Relaxed surfaces of MoN (P63mc)

Miller indices refer to the conventional cell with roughly a = 5.7 Å, c = 5.6 Å. A slab's termination, or an adsorbate's site, needn't be the most stable one. Unless it was free, the lattice is the bulk crystal's, which may come from another functional.

A (10-10) slab with O added as an adsorbate (Mo16N16O), relaxed in RPBE with the first 19 atoms held:
33
Lattice="5.6855 0 0 0 5.7756 0 0 0 23.7512" pbc="T T F"
N 4.23 1.447 6.244
N 4.23 4.329 6.244
Mo 2.926 0 7.019
Mo 5.602 0 7.032
Mo 5.578 2.888 7.032
Mo 2.898 2.888 7.054
N 1.398 1.445 7.496
N 1.398 4.33 7.496
N 4.192 0 8.611
N 4.315 2.888 8.628
Mo 0.015 1.337 9.312
Mo 0.015 4.439 9.312
Mo 2.858 1.551 9.435
Mo 2.858 4.225 9.435
N 1.462 0 10.209
N 1.31 2.888 10.207
N 4.304 1.442 11.042
N 4.304 4.334 11.042
Mo 2.858 2.888 11.751
Mo 2.806 0.026 11.932
Mo 5.636 0.005 11.941
Mo 5.684 2.868 11.979
N 1.451 1.455 12.674
N 1.422 4.329 12.666
N 4.176 2.893 13.548
N 4.303 5.738 13.616
Mo 0.068 4.163 14.247
Mo 2.767 4.453 14.24
Mo 0.016 1.516 14.284
Mo 2.841 1.296 14.569
N 1.386 5.763 15.045
N 1.452 2.888 15.053
O 4.181 1.5 15.813

A (10-10) slab with O added as an adsorbate (Mo16N16O), relaxed in RPBE with the first 18 atoms held:
33
Lattice="5.6855 0 0 0 5.7756 0 0 0 23.7512" pbc="T T F"
N 1.437 0 6.236
N 1.456 2.888 6.243
Mo 2.779 1.354 7.032
Mo 0.09 1.504 7.035
Mo 0.09 4.272 7.035
Mo 2.779 4.422 7.032
N 4.322 0 7.543
N 4.247 2.888 7.509
N 1.433 1.444 8.614
N 1.433 4.331 8.614
Mo 0.015 2.888 9.253
Mo 2.803 0 9.377
Mo 5.646 0 9.377
Mo 2.858 2.888 9.5
N 4.304 1.442 10.209
N 4.304 4.334 10.209
N 1.462 0 11.042
N 1.31 2.888 11.044
Mo 2.853 1.514 11.867
Mo 2.834 4.244 11.859
Mo 0.022 1.358 11.971
Mo 0.005 4.42 11.96
N 4.322 2.886 12.675
N 4.16 5.77 12.719
N 1.423 1.476 13.615
N 1.463 4.319 13.588
Mo 2.875 2.854 14.19
Mo 5.562 2.998 14.294
Mo 0.019 5.745 14.271
Mo 2.92 0.065 14.696
N 4.265 1.461 15.078
N 4.221 4.35 15.091
O 1.503 5.75 15.862
